Relaxed surfaces of MnTi2O6 (Pnnm)

Miller indices refer to the conventional cell with roughly a = 13.6 Å, b = 4.5 Å, c = 2.9 Å. A slab's termination, or an adsorbate's site, needn't be the most stable one. Unless it was free, the lattice is the bulk crystal's, which may come from another functional.

A (100) slab with H2O added as an adsorbate (H2Mn8O49Ti16), relaxed in r2SCAN+U with the first 20 atoms held:
75
Lattice="5.8793 0 0 0 9.0652 0 0 0 27.7547" pbc="T T F"
O 2.936 1.652 6.026
O 5.876 1.653 6.025
O 2.936 6.205 6.028
O 5.876 6.204 6.028
Ti 1.466 2.138 7.017
Ti 4.406 2.138 7.017
Ti 1.467 6.683 7.022
Ti 4.407 6.683 7.022
O 2.935 3.293 7.792
O 5.875 3.292 7.793
O 2.935 7.828 7.809
O 5.874 7.829 7.808
O 1.466 0.869 8.376
O 4.406 0.868 8.376
O 1.466 5.399 8.371
O 4.406 5.4 8.371
Mn 2.935 4.47 9.196
Mn 5.875 4.47 9.196
Mn 2.935 9.01 9.209
Mn 5.874 9.01 9.209
O 1.467 3.6 10.022
O 4.405 3.6 10.023
O 1.465 8.144 10.035
O 4.406 8.143 10.034
O 2.938 1.295 10.587
O 5.876 1.295 10.586
O 2.937 5.819 10.583
O 5.877 5.822 10.586
Ti 1.463 2.193 11.46
Ti 4.404 2.197 11.46
Ti 1.473 6.742 11.456
Ti 4.392 6.741 11.46
O 0 3.133 12.326
O 2.938 3.129 12.33
O 2.939 7.65 12.327
O 5.878 7.655 12.336
O 1.464 0.863 12.913
O 4.413 0.866 12.917
O 1.473 5.384 12.925
O 4.407 5.387 12.926
Ti 2.932 4.454 13.778
Ti 5.877 4.471 13.769
Ti 5.873 8.982 13.778
Ti 2.933 9.055 13.848
O 1.463 3.552 14.672
O 4.414 3.555 14.655
O 1.465 8.092 14.666
O 4.411 8.096 14.668
O 0.003 1.336 15.243
O 2.926 1.335 15.218
O 0.002 5.878 15.212
O 2.941 5.878 15.207
Mn 4.443 2.261 16.031
Mn 1.473 6.721 16.037
Mn 4.41 6.718 16.04
Mn 1.422 2.254 16.07
O 2.946 3.123 16.847
O 5.867 3.141 16.879
O 2.942 7.682 16.88
O 5.874 7.676 16.876
O 4.377 1.007 17.431
O 1.512 5.551 17.422
O 4.4 5.56 17.432
O 1.458 1.022 17.54
Ti 5.818 9.005 18.122
Ti 2.955 4.373 18.193
Ti 2.952 8.948 18.192
Ti 0.027 4.716 18.578
O 1.52 3.842 19.19
O 4.389 3.918 19.242
O 4.393 8.468 19.216
O 1.421 8.345 19.263
H 1.101 7.42 19.582
O 0.176 6.185 19.775
H 5.226 6.601 20.043

A (100) slab with NH3 added as an adsorbate (H3Mn8NO48Ti16), relaxed in r2SCAN+U with the first 20 atoms held:
76
Lattice="5.8793 0 0 0 9.0652 0 0 0 27.7547" pbc="T T F"
O 2.936 1.652 6.026
O 5.876 1.653 6.025
O 2.936 6.205 6.028
O 5.876 6.204 6.028
Ti 1.466 2.138 7.017
Ti 4.406 2.138 7.017
Ti 1.467 6.683 7.022
Ti 4.407 6.683 7.022
O 2.935 3.293 7.792
O 5.875 3.292 7.793
O 2.935 7.828 7.809
O 5.874 7.829 7.808
O 1.466 0.869 8.376
O 4.406 0.868 8.376
O 1.466 5.399 8.371
O 4.406 5.4 8.371
Mn 2.935 4.47 9.196
Mn 5.875 4.47 9.196
Mn 2.935 9.01 9.209
Mn 5.874 9.01 9.209
O 1.467 3.605 10.023
O 4.406 3.605 10.023
O 1.466 8.141 10.035
O 4.407 8.141 10.035
O 2.94 1.297 10.588
O 5.879 1.296 10.587
O 0 5.823 10.584
O 2.939 5.823 10.583
Ti 1.46 2.21 11.459
Ti 4.411 2.21 11.458
Ti 1.467 6.726 11.457
Ti 4.405 6.726 11.456
O 0.003 3.129 12.33
O 2.942 3.132 12.333
O 0.002 7.659 12.33
O 2.942 7.66 12.329
O 1.473 0.867 12.918
O 4.415 0.866 12.917
O 1.476 5.389 12.916
O 4.412 5.39 12.917
Ti 0 4.492 13.818
Ti 2.939 4.455 13.782
Ti 2.939 9.006 13.772
Ti 5.878 8.994 13.774
O 1.478 3.561 14.678
O 4.41 3.558 14.675
O 1.476 8.098 14.652
O 4.412 8.1 14.653
O 0.005 1.345 15.218
O 2.945 1.344 15.222
O 0.005 5.877 15.203
O 2.946 5.884 15.211
Mn 1.473 2.198 16.05
Mn 4.417 2.198 16.049
Mn 1.499 6.767 16.032
Mn 4.391 6.767 16.033
O 0.009 7.66 16.836
O 0.005 3.135 16.888
O 2.947 3.122 16.904
O 2.943 7.685 16.874
O 1.459 1.009 17.446
O 4.435 1.008 17.448
O 1.48 5.563 17.437
O 4.414 5.563 17.432
Ti 0.01 4.434 18.205
Ti 2.946 4.448 18.189
Ti 0.008 8.898 18.183
Ti 2.947 9.026 18.368
O 1.481 3.939 19.223
O 4.421 3.965 19.232
O 1.443 8.387 19.218
O 4.447 8.353 19.199
H 3.772 2.14 19.89
N 2.992 1.488 19.969
H 2.163 2.074 20.012
H 3.083 0.981 20.84
